Relaxed crystal structures

CaCl2 (Fm-3m), relaxed in PBE0:
{"group": "Fm-3m", "cell": {"a": 6.716}, "sites": [["Ca", "4a", 0, 0, 0], ["Cl", "8c", 0.25, 0.25, 0.25]]}

MgCl2 (Fd-3m), relaxed in PBE0:
{"group": "Fd-3m", "origin": 2, "cell": {"a": 10.361}, "sites": [["Mg", "16d", 0.5, 0.5, 0.5], ["Cl", "32e", 0.258, 0.258, 0.258]]}

BeCl2 (I-43m), relaxed in PBE0:
{"group": "I-43m", "cell": {"a": 9.84}, "sites": [["Be", "12d", 0.25, 0.5, 0], ["Cl", "24g", 0.1351, 0.1351, 0.3946]]}

BeCl2 (Pa-3), relaxed in PBE0:
{"group": "Pa-3", "cell": {"a": 12.02}, "sites": [["Be", "24d", 0.1334, 0.1953, 0.3583], ["Cl", "24d", 0.2873, 0.1287, 0.3485], ["Cl", "24d", 0.0218, 0.0922, 0.2835]]}

BeCl2 (P213), relaxed in PBE0:
{"group": "P2_13", "cell": {"a": 9.957}, "sites": [["Be", "4a", 0.1164, 0.1164, 0.1164], ["Be", "12b", 0.6366, 0.3711, 0.3604], ["Cl", "4a", 0.0079, 0.0079, 0.0079], ["Cl", "4a", 0.482, 0.482, 0.482], ["Cl", "12b", 0.2321, 0.2614, 0.0142], ["Cl", "12b", 0.7535, 0.2575, 0.479]]}

RaF2 (Fm-3m), relaxed in PBE0:
{"group": "Fm-3m", "cell": {"a": 6.398}, "sites": [["Ra", "4a", 0, 0, 0], ["F", "8c", 0.25, 0.25, 0.25]]}
